Relaxed surfaces of NaCo9Si4 (I4/mcm)

Miller indices refer to the conventional cell with roughly a = 7.8 Å, c = 11.4 Å. A slab's termination, or an adsorbate's site, needn't be the most stable one. Unless it was free, the lattice is the bulk crystal's, which may come from another functional.

A (001) slab (36 Co, 4 Na and 16 Si atoms, net moment 44.9 μB), relaxed in r2SCAN:
56
Lattice="7.5997 0 0 0 7.5997 0 0 0 26.4227" pbc="T T F"
Na 0 0 7.457
Co 4.72 0.897 8.278
Co 0.897 2.88 8.278
Co 6.703 4.72 8.278
Co 2.88 6.703 8.278
Si 2.491 1.325 8.81
Si 6.275 2.491 8.81
Si 1.325 5.108 8.81
Si 5.108 6.275 8.81
Co 3.8 0 10.298
Co 6.101 0.514 10.318
Co 0.514 1.499 10.318
Co 4.322 2.303 10.302
Co 2.303 3.278 10.302
Co 0 3.8 10.298
Co 5.296 4.322 10.302
Co 3.278 5.296 10.302
Co 7.086 6.101 10.318
Co 1.499 7.086 10.318
Si 2.54 1.265 11.766
Si 6.334 2.54 11.766
Si 1.265 5.06 11.766
Si 5.06 6.334 11.766
Co 4.793 0.995 12.407
Co 0.995 2.806 12.407
Co 6.605 4.793 12.407
Co 2.806 6.605 12.407
Na 0 0 13.214
Na 3.8 3.8 13.208
Co 2.805 0.994 14.015
Co 6.606 2.805 14.015
Co 0.994 4.795 14.015
Co 4.795 6.606 14.015
Si 5.065 1.26 14.657
Si 1.26 2.534 14.657
Si 6.34 5.065 14.657
Si 2.534 6.34 14.657
Co 3.8 0 16.125
Co 1.496 0.522 16.121
Co 7.078 1.496 16.121
Co 3.286 2.301 16.105
Co 5.298 3.286 16.105
Co 0 3.8 16.125
Co 2.301 4.313 16.105
Co 4.313 5.298 16.105
Co 0.522 6.103 16.121
Co 6.103 7.078 16.121
Si 5.124 1.308 17.613
Si 1.308 2.475 17.613
Si 6.291 5.124 17.613
Si 2.475 6.291 17.613
Co 2.903 0.92 18.144
Co 6.68 2.903 18.144
Co 0.92 4.697 18.144
Co 4.697 6.68 18.144
Na 3.8 3.8 18.966

A (001) slab (36 Co, 4 Na and 16 Si atoms, net moment 44.9 μB), relaxed in r2SCAN with the first 18 atoms held:
56
Lattice="7.5997 0 0 0 7.5997 0 0 0 25.6085" pbc="T T F"
Si 5.065 1.265 11.775
Si 1.265 2.535 11.775
Si 6.335 5.065 11.775
Si 2.535 6.335 11.775
Co 2.813 0.987 12.397
Co 6.613 2.813 12.397
Co 0.987 4.787 12.397
Co 4.787 6.613 12.397
Na 0 0 13.211
Na 3.8 3.8 13.211
Co 4.787 0.987 14.026
Co 0.987 2.813 14.026
Co 6.613 4.787 14.026
Co 2.813 6.613 14.026
Si 2.535 1.265 14.648
Si 6.335 2.535 14.648
Si 1.265 5.065 14.648
Si 5.065 6.335 14.648
Na 0 0 7.474
Na 3.8 3.8 7.474
Co 2.907 0.892 8.256
Co 6.707 2.907 8.256
Co 0.892 4.692 8.256
Co 4.692 6.707 8.256
Si 5.123 1.324 8.807
Si 1.324 2.476 8.807
Si 6.276 5.123 8.807
Si 2.476 6.276 8.807
Co 3.8 0 10.298
Co 1.5 0.518 10.306
Co 7.082 1.5 10.306
Co 3.282 2.3 10.306
Co 5.3 3.282 10.306
Co 0 3.8 10.298
Co 2.3 4.317 10.306
Co 4.317 5.3 10.306
Co 0.518 6.1 10.306
Co 6.1 7.082 10.306
Co 3.8 0 16.127
Co 6.105 0.514 16.108
Co 0.514 1.495 16.108
Co 4.314 2.305 16.108
Co 2.305 3.286 16.108
Co 0 3.8 16.127
Co 5.294 4.314 16.108
Co 3.286 5.294 16.108
Co 7.085 6.105 16.108
Co 1.495 7.085 16.108
Si 2.495 1.305 17.584
Si 6.294 2.495 17.584
Si 1.305 5.105 17.584
Si 5.105 6.294 17.584
Co 4.727 0.927 18.134
Co 0.927 2.873 18.134
Co 6.673 4.727 18.134
Co 2.873 6.673 18.134

A (101) slab (36 Co, 4 Na and 16 Si atoms, net moment 42.5 μB), relaxed in r2SCAN with the first 21 atoms held:
56
Lattice="7.5997 0 0 -3.7999 6.935 0 0 0 27.2639" pbc="T T F"
Co 1.492 0.98 11.733
Si 5.065 2.607 11.922
Co 0.987 5.338 11.86
Co 3.8 0.689 12.178
Si -1.265 5.706 12.434
Co 2.813 2.975 12.496
Co 6.108 0.398 12.623
Co 4.787 4.337 13.388
Co -3.268 6.806 13.426
Si 2.535 5.01 13.497
Na 0 3.115 13.767
Si 2.535 1.221 14.038
Co 4.787 1.894 14.147
Co 0.531 6.359 14.109
Co -1.492 5.833 14.912
Co 2.813 3.256 15.039
Si 6.335 0.525 15.101
Co 3.8 5.542 15.357
Si 5.065 3.624 15.613
Co 0.987 0.893 15.674
Co 1.492 5.251 15.801
Na 3.852 0.458 7.442
Co 4.371 3.673 7.903
Si 2.673 5.27 7.859
Co -2.816 6.038 8.063
Co 2.234 3.102 8.586
Co 6.633 0.456 8.759
Co -0.013 2.727 8.751
Si -1.261 4.635 8.794
Si 1.292 0.927 9.337
Co 0.952 5.024 9.285
Co 5.346 2.42 9.448
Co 3.3 1.982 10.21
Co -0.989 6.401 10.206
Si 5.029 0.129 10.321
Na 3.81 5.197 10.699
Si 1.25 3.271 10.845
Co -0.523 1.515 10.916
Co -0.962 3.949 10.978
Co -0.964 2.281 16.543
Co -0.532 4.726 16.639
Si 1.245 2.962 16.678
Na 3.806 1.013 16.842
Si -2.579 6.109 17.247
Co 3.295 4.261 17.315
Co 2.81 6.76 17.334
Co 5.34 3.813 18.076
Co 0.959 1.226 18.24
Si 1.27 5.305 18.18
Si 6.313 1.597 18.707
Co -0.023 3.485 18.784
Co -0.989 5.795 18.833
Co 2.247 3.151 18.936
Co 4.792 0.156 19.513
Si 2.694 0.997 19.662
Co 4.382 2.579 19.675

A (100) slab (54 Co, 6 Na and 24 Si atoms, net moment 64.1 μB), relaxed in r2SCAN:
84
Lattice="7.5997 0 0 0 11.6027 0 0 0 26.2196" pbc="T T F"
Co 3.821 5.951 7.333
Na 7.544 8.643 7.338
Co 6.091 5.829 8.038
Co 1.481 11.569 8.021
Co 4.833 3.716 8.448
Co 2.756 2.098 8.466
Co 4.797 7.906 8.473
Co 2.768 9.507 8.484
Si 2.631 4.397 8.706
Si 4.976 10.215 8.728
Si 4.968 1.405 8.765
Co 0.688 5.796 8.812
Si 2.583 7.225 8.754
Co 6.869 0.001 8.857
Co 3.225 0.003 9.555
Co 4.4 5.785 9.673
Si 1.16 1.468 9.876
Si 6.432 4.298 9.915
Si 6.413 7.281 9.927
Si 1.17 10.132 9.907
Co 6.578 2.079 10.224
Co 1.039 3.706 10.188
Co 1.015 7.898 10.217
Co 6.566 9.508 10.216
Co 2.409 5.795 10.74
Co 5.182 11.599 10.747
Co 0.046 5.792 11.13
Co 7.566 11.6 11.143
Na 3.807 2.899 11.236
Na 3.797 8.708 11.258
Co 2.362 0.002 11.662
Co 5.295 5.786 11.714
Co 0.993 2.067 12.152
Co 6.645 3.715 12.178
Co 6.632 7.881 12.179
Co 0.984 9.521 12.17
Si 6.328 1.461 12.482
Si 1.301 4.325 12.457
Si 1.289 7.258 12.471
Si 6.325 10.141 12.483
Co 4.318 0 12.795
Co 3.311 5.793 12.786
Co 0.518 0 13.424
Co 7.111 5.793 13.434
Si 2.528 1.461 13.738
Si 5.089 7.258 13.749
Si 2.525 10.141 13.736
Si 5.101 4.325 13.762
Co 2.845 3.715 14.042
Co 2.832 7.881 14.041
Co 4.784 9.521 14.049
Co 4.793 2.067 14.068
Co 1.495 5.786 14.505
Co 6.162 0.002 14.558
Na 0.007 2.899 14.984
Na 7.596 8.708 14.962
Co 3.846 5.792 15.089
Co 3.766 11.6 15.076
Co 6.209 5.795 15.48
Co 1.383 11.599 15.472
Co 2.779 2.079 15.995
Co 4.839 3.706 16.031
Co 4.815 7.898 16.003
Co 2.766 9.508 16.004
Si 4.96 1.468 16.343
Si 2.632 4.298 16.305
Si 2.613 7.281 16.293
Si 4.97 10.132 16.312
Co 0.6 5.785 16.546
Co 7.025 0.003 16.664
Co 3.07 0.001 17.363
Co 4.488 5.796 17.407
Si 1.168 1.405 17.455
Si 6.431 4.397 17.514
Si 6.383 7.225 17.465
Si 1.177 10.215 17.491
Co 0.997 7.906 17.747
Co 6.568 9.507 17.735
Co 6.555 2.098 17.754
Co 1.033 3.716 17.772
Co 2.291 5.829 18.181
Co 5.281 11.569 18.199
Co 0.021 5.951 18.887
Na 3.744 8.643 18.882

A (112) slab (54 Co, 6 Na and 24 Si atoms, net moment 64.5 μB), relaxed in r2SCAN with the first 34 atoms held:
84
Lattice="7.9078 0 0 0 10.7476 0 0 0 26.9643" pbc="T T F"
Co 3.603 2.687 11.276
Si 0.464 8.061 11.352
Na 2.128 0 11.67
Co 6.082 2.687 11.67
Na 2.128 5.374 11.67
Co 6.082 8.061 11.67
Si 3.792 8.061 11.987
Co 0.653 2.687 12.064
Co 5.228 6.053 12.591
Co 5.228 10.068 12.591
Si 7.156 0.898 12.665
Si 7.156 4.476 12.665
Co 4.718 1.431 13.143
Co 4.718 3.943 13.143
Co 7.613 6.665 13.087
Co 7.613 9.456 13.087
Co 1.848 8.061 13.17
Si 2.572 2.687 13.305
Si 5.94 8.061 13.977
Co 6.664 2.687 14.111
Co 3.794 6.805 14.139
Co 3.794 9.317 14.139
Co 0.899 1.291 14.194
Co 0.899 4.082 14.194
Si 1.356 6.272 14.617
Si 1.356 9.849 14.617
Co 3.284 0.679 14.69
Co 3.284 4.695 14.69
Co 7.859 8.061 15.218
Si 4.72 2.687 15.295
Na 6.384 0 15.612
Co 2.43 2.687 15.612
Na 6.384 5.374 15.612
Co 2.43 8.061 15.612
Si 4.154 2.687 7.55
Na 5.894 0 7.741
Co 1.897 2.687 7.678
Na 5.894 5.373 7.741
Si 7.534 2.687 8.18
Co 4.014 8.061 8.324
Co 1.037 0.742 8.652
Co 1.037 4.632 8.652
Si 2.761 6.254 8.815
Si 2.761 9.868 8.815
Co 3.37 1.267 9.138
Co 3.37 4.107 9.138
Co 0.478 6.889 9.178
Co 0.478 9.232 9.178
Co 5.546 2.687 9.258
Si 6.175 8.061 9.271
Si 1.687 2.687 10.027
Co 7.476 1.399 10.21
Co 7.476 3.975 10.21
Co 4.552 6.644 10.234
Co 2.375 8.061 10.2
Co 4.552 9.477 10.234
Si 5.018 0.904 10.686
Si 5.018 4.47 10.686
Co 6.961 6.082 10.696
Co 6.961 10.039 10.696
Si 0.167 2.687 15.918
Co 4.96 8.061 16.031
Si 3.463 6.202 16.522
Si 3.463 9.919 16.522
Co 1.557 0.668 16.58
Co 1.557 4.706 16.58
Co 6.133 2.687 17.037
Co 3.948 1.311 17.083
Co 3.948 4.063 17.083
Co 1.072 6.854 17.154
Co 1.072 9.268 17.154
Si 6.884 8.061 17.377
Si 2.233 2.687 17.975
Co 5.086 6.639 18.041
Co 3.172 8.061 17.95
Co 5.086 9.482 18.041
Co 0.123 1.498 18.115
Co 0.123 3.876 18.115
Si 5.72 0.89 18.487
Si 5.72 4.483 18.487
Co 7.419 6.038 18.558
Co 7.419 10.083 18.558
Co 4.375 2.687 19.011
Co 6.739 2.687 19.595
